Relaxed structures: Ibam SiS2(110) on Pm-3m SrTiO3(100)

2 cells of SiS2(110) on 4 of SrTiO3(100), with [001] along [011]; the film is strained by +0.2% and −0.1% in the plane and +0.1% along its normal. The learned potential PET-MAD placed the film on the substrate, for up to three pairs of terminations. DFT then relaxed up to 6 Å on each side of the interface, with the rest of the substrate held and the rest of the film rigid, and the same atoms of each slab alone.

The interface (60 O, 32 S, 16 Si, 20 Sr and 20 Ti atoms), relaxed in r2SCAN+rVV10:
148
Lattice="3.902 3.902 0 -7.804 7.804 0 0 0 51.2" pbc="T T F"
O 0.046 1.979 6.814
O -1.913 3.936 6.807
O 1.989 3.936 6.807
O -3.856 5.881 6.814
O 0.046 5.881 6.814
O -5.815 7.838 6.807
O -1.913 7.838 6.807
O -3.856 9.783 6.814
Ti 1.89 1.905 6.901
Ti -2.012 5.807 6.901
Ti 1.89 5.807 6.901
Ti -2.012 9.709 6.901
Sr -0.035 3.886 8.641
Sr 3.867 3.886 8.641
Sr -3.937 7.788 8.641
Sr -0.035 7.788 8.641
O -1.932 1.957 8.742
O -5.834 5.859 8.742
O -1.932 5.859 8.742
O -5.834 9.761 8.742
Ti 1.908 1.948 10.71
O 0.022 1.952 10.692
O -1.923 3.902 10.693
O 1.979 3.902 10.693
Ti -1.994 5.85 10.71
Ti 1.908 5.85 10.71
O -3.88 5.854 10.692
O 0.022 5.854 10.692
O -5.825 7.804 10.693
O -1.923 7.804 10.693
O -3.88 9.755 10.692
Ti -1.994 9.752 10.71
Sr 0 0 12.632
O -1.951 1.951 12.632
O 1.951 1.951 12.632
Sr -3.902 3.902 12.632
Sr 0 3.902 12.632
O -5.853 5.853 12.632
O -1.951 5.853 12.632
Sr -3.902 7.804 12.632
Ti -1.951 1.951 14.582
O 0 1.951 14.582
Ti 1.951 1.951 14.582
O -1.951 3.902 14.582
O 1.951 3.902 14.582
Ti -5.853 5.853 14.582
O -3.902 5.853 14.582
Ti -1.951 5.853 14.582
O 0 5.853 14.582
O -5.853 7.804 14.582
O -1.951 7.804 14.582
O -3.902 9.755 14.582
Sr 0 0 16.533
O -1.951 1.951 16.533
O 1.951 1.951 16.533
Sr -3.902 3.902 16.533
Sr 0 3.902 16.533
O -5.853 5.853 16.533
O -1.951 5.853 16.533
Sr -3.902 7.804 16.533
Ti -1.951 1.951 18.484
O 0 1.951 18.484
Ti 1.951 1.951 18.484
O -1.951 3.902 18.484
O 1.951 3.902 18.484
Ti -5.853 5.853 18.484
O -3.902 5.853 18.484
Ti -1.951 5.853 18.484
O 0 5.853 18.484
O -5.853 7.804 18.484
O -1.951 7.804 18.484
O -3.902 9.755 18.484
Sr -3.901 3.903 20.386
Sr 0.001 3.901 20.383
Sr 3.901 3.901 20.387
O -1.944 5.849 20.423
O -5.857 5.861 20.425
O 1.943 5.858 20.424
Sr -3.9 7.804 20.383
O -5.848 9.747 20.423
Ti -1.95 1.953 22.427
O 0.006 1.981 22.366
O -1.981 3.902 22.375
O 1.982 3.909 22.372
Ti -1.948 5.849 22.429
O 0.002 5.822 22.417
O -3.909 5.886 22.373
O -5.885 7.802 22.418
O -1.917 7.798 22.37
O -3.902 9.721 22.375
Ti -5.849 9.75 22.428
Ti -1.953 9.754 22.429
Sr -3.906 3.929 24.139
Sr 0.011 3.869 24.117
Sr 3.872 3.906 24.141
Sr -3.868 7.794 24.123
O -1.893 1.97 24.335
O 1.961 2.005 24.327
O -2.002 5.844 24.328
O -1.97 9.7 24.337
S 0.055 5.788 26.83
S -5.777 7.766 26.828
S 2.629 3.308 27.941
S -3.295 5.191 27.934
Si -1.216 5.108 28.398
Si -6.999 7.042 28.415
Si 0.774 7.016 28.415
Si -5.09 9.032 28.396
S -1.039 3.018 28.805
S -2.999 8.854 28.801
S -0.5 6.34 29.988
S -6.318 8.313 29.988
S 2.047 3.834 31.587
S -3.806 5.785 31.587
S -1.281 3.263 32.733
S -3.232 9.116 32.733
Si -1.152 1.18 33.169
Si 0.8 3.131 33.17
Si -5.053 5.082 33.17
Si -3.103 7.034 33.169
S 0.93 1.049 33.606
S -1.021 6.902 33.606
S 1.505 4.378 34.748
S -4.348 6.329 34.748
S -1.803 3.782 36.408
S -3.754 9.635 36.408
S 0.722 1.26 37.551
S -1.229 7.113 37.551
Si -3.049 3.078 37.988
Si -1.099 5.03 37.986
Si -6.952 6.981 37.986
Si -5 8.931 37.988
S 0.983 4.898 38.423
S -4.87 6.849 38.423
S -2.345 4.326 39.565
S -4.295 10.179 39.565
S 0.121 1.85 41.238
S -1.829 7.703 41.238
S 0.717 5.157 42.473
S -5.136 7.108 42.473
Si -1.087 1.109 42.83
Si 0.861 3.059 42.829
Si -4.992 5.01 42.829
Si -3.038 6.962 42.83
S -2.899 4.87 43.212
S -4.85 10.723 43.212
S -0.343 2.314 44.421
S -2.294 8.167 44.421

The strained slab of Ibam SiS2(110) alone (32 S and 16 Si atoms), relaxed in r2SCAN+rVV10:
48
Lattice="3.902 3.902 0 -7.804 7.804 0 0 0 30.72" pbc="T T F"
S 0.065 5.831 6.523
S -5.793 7.778 6.523
S 2.621 3.266 7.737
S -3.228 5.221 7.735
Si -3.089 3.128 8.115
Si -1.134 5.083 8.115
Si -6.992 7.03 8.115
Si -5.045 8.977 8.115
S -0.989 2.983 8.468
S -2.944 8.832 8.468
S -0.394 6.29 9.71
S -6.251 8.236 9.711
S 2.074 3.815 11.375
S -3.779 5.766 11.375
S -1.259 3.248 12.517
S -3.21 9.101 12.517
Si -1.129 1.165 12.952
Si 0.822 3.116 12.954
Si -5.03 5.067 12.954
Si -3.08 7.018 12.952
S 0.953 1.033 13.389
S -0.998 6.886 13.389
S 1.527 4.363 14.531
S -4.326 6.314 14.531
S -1.78 3.767 16.192
S -3.731 9.62 16.192
S 0.745 1.244 17.334
S -1.206 7.097 17.334
Si -3.027 3.063 17.771
Si -1.077 5.015 17.77
Si -6.93 6.966 17.77
Si -4.978 8.916 17.771
S 1.005 4.883 18.207
S -4.848 6.834 18.207
S -2.322 4.31 19.349
S -4.273 10.163 19.349
S 0.144 1.834 21.022
S -1.807 7.687 21.022
S 0.739 5.141 22.257
S -5.114 7.093 22.257
Si -1.065 1.093 22.614
Si 0.884 3.043 22.613
Si -4.969 4.994 22.613
Si -3.016 6.946 22.614
S -2.877 4.854 22.996
S -4.828 10.707 22.996
S -0.321 2.299 24.205
S -2.272 8.152 24.205

The interface (60 O, 32 S, 16 Si, 20 Sr and 20 Ti atoms), relaxed in r2SCAN+rVV10:
148
Lattice="3.902 3.902 0 -7.804 7.804 0 0 0 51.2" pbc="T T F"
O 1.948 1.948 6.658
O -1.954 5.85 6.658
O 1.948 5.85 6.658
O -1.954 9.752 6.658
Sr -3.898 3.904 6.867
Sr 0.004 3.904 6.867
Sr -7.8 7.806 6.867
Sr -3.898 7.806 6.867
O -0.001 1.949 8.604
Ti -1.95 1.952 8.559
Ti 1.952 1.952 8.559
O -1.952 3.9 8.604
O 1.95 3.9 8.604
Ti -5.852 5.854 8.559
O -3.903 5.851 8.604
Ti -1.95 5.854 8.559
O -0.001 5.851 8.604
O -5.854 7.802 8.604
O -1.952 7.802 8.604
O -3.903 9.753 8.604
Sr 0.002 0.001 10.612
O 1.95 1.949 10.57
Sr -3.9 3.903 10.612
Sr 0.002 3.903 10.612
O -1.952 5.851 10.57
O 1.95 5.851 10.57
Sr -3.9 7.805 10.612
O -1.952 9.753 10.57
Ti -1.951 1.951 12.505
O 0 1.951 12.505
Ti 1.951 1.951 12.505
O -1.951 3.902 12.505
O 1.951 3.902 12.505
Ti -5.853 5.853 12.505
O -3.902 5.853 12.505
Ti -1.951 5.853 12.505
O 0 5.853 12.505
O -5.853 7.804 12.505
O -1.951 7.804 12.505
O -3.902 9.755 12.505
Sr 0 0 14.456
O -1.951 1.951 14.456
O 1.951 1.951 14.456
Sr -3.902 3.902 14.456
Sr 0 3.902 14.456
O -5.853 5.853 14.456
O -1.951 5.853 14.456
Sr -3.902 7.804 14.456
Ti -1.951 1.951 16.407
O 0 1.951 16.407
Ti 1.951 1.951 16.407
O -1.951 3.902 16.407
O 1.951 3.902 16.407
Ti -5.853 5.853 16.407
O -3.902 5.853 16.407
Ti -1.951 5.853 16.407
O 0 5.853 16.407
O -5.853 7.804 16.407
O -1.951 7.804 16.407
O -3.902 9.755 16.407
Sr 0 0 18.358
O -1.951 1.951 18.358
O 1.951 1.951 18.358
Sr -3.902 3.902 18.358
Sr 0 3.902 18.358
O -5.853 5.853 18.358
O -1.951 5.853 18.358
Sr -3.902 7.804 18.358
O 0.015 1.826 20.316
Ti -1.988 1.989 20.287
Ti 1.916 1.979 20.288
O -1.824 3.886 20.284
O 1.861 3.885 20.32
O -3.885 5.727 20.315
Ti -5.889 5.892 20.287
Ti -1.987 5.88 20.288
O 0.016 5.946 20.284
O -5.725 7.789 20.281
O -2.041 7.789 20.322
O -3.885 9.848 20.287
Sr 3.871 3.93 22.347
O -1.899 5.8 22.253
O -5.861 5.875 22.257
O 1.933 5.864 22.257
Sr -0.036 7.827 22.347
O -5.805 9.698 22.253
Sr -0.029 3.929 22.358
Sr -3.93 7.832 22.358
O 0.049 1.931 24.139
Ti 1.892 2.015 24.104
O 1.997 3.866 24.137
O -3.869 5.819 24.139
Ti -5.919 5.92 24.111
Ti -2.019 5.908 24.104
Ti 1.882 5.916 24.111
O -1.919 7.752 24.137
O -1.926 3.859 24.209
O 0.041 5.808 24.241
O -5.826 7.761 24.245
O -3.861 9.711 24.205
S -1.622 1.914 26.941
S 2.071 2.119 26.925
S -2.118 5.734 26.925
S -1.913 9.427 26.941
Si 0.232 2.025 28.003
Si 2.192 3.967 27.999
Si -3.966 5.614 27.999
Si -2.023 7.574 28.003
S 0.069 0.245 29.149
S -0.243 7.737 29.149
S 0.426 3.795 29.168
S -3.793 7.38 29.168
S -1.871 3.822 31.77
S -3.821 9.676 31.77
S 0.655 1.299 32.908
S -1.296 7.152 32.908
Si -3.116 3.118 33.345
Si -1.166 5.069 33.344
Si -7.019 7.021 33.344
Si -5.067 8.971 33.345
S 0.916 4.938 33.781
S -4.937 6.889 33.781
S -2.412 4.365 34.923
S -4.362 10.218 34.923
S 0.134 1.818 36.584
S -1.817 7.671 36.584
S 0.708 5.149 37.726
S -5.145 7.1 37.726
Si -1.113 1.114 38.163
Si 0.837 3.066 38.161
Si -5.016 5.017 38.161
Si -3.064 6.967 38.163
S 2.92 2.934 38.598
S -2.933 4.885 38.598
S -0.408 2.362 39.74
S -2.359 8.215 39.74
S 0.107 5.739 41.413
S -5.746 7.69 41.413
S 2.654 3.193 42.648
S -3.199 5.144 42.648
Si -1.102 4.998 43.005
Si 0.847 6.948 43.004
Si -5.006 8.899 43.004
Si -3.053 10.851 43.005
S -0.963 2.906 43.387
S -2.914 8.759 43.387
S -0.358 6.203 44.596
S -6.211 8.154 44.596
